Relaxed crystal structures

Ti2CuGe4 (Cmcm), relaxed in r2SCAN:
{"group": "Cmcm", "cell": {"a": 3.664, "b": 31.942, "c": 3.675}, "sites": [["Ti", "4c", 0, 0.0468, 0.25], ["Ti", "4c", 0, 0.324, 0.25], ["Cu", "4c", 0, 0.7501, 0.25], ["Ge", "4c", 0, 0.199, 0.25], ["Ge", "4c", 0, 0.4721, 0.25], ["Ge", "4c", 0, 0.6122, 0.25], ["Ge", "4c", 0, 0.8876, 0.25]]}
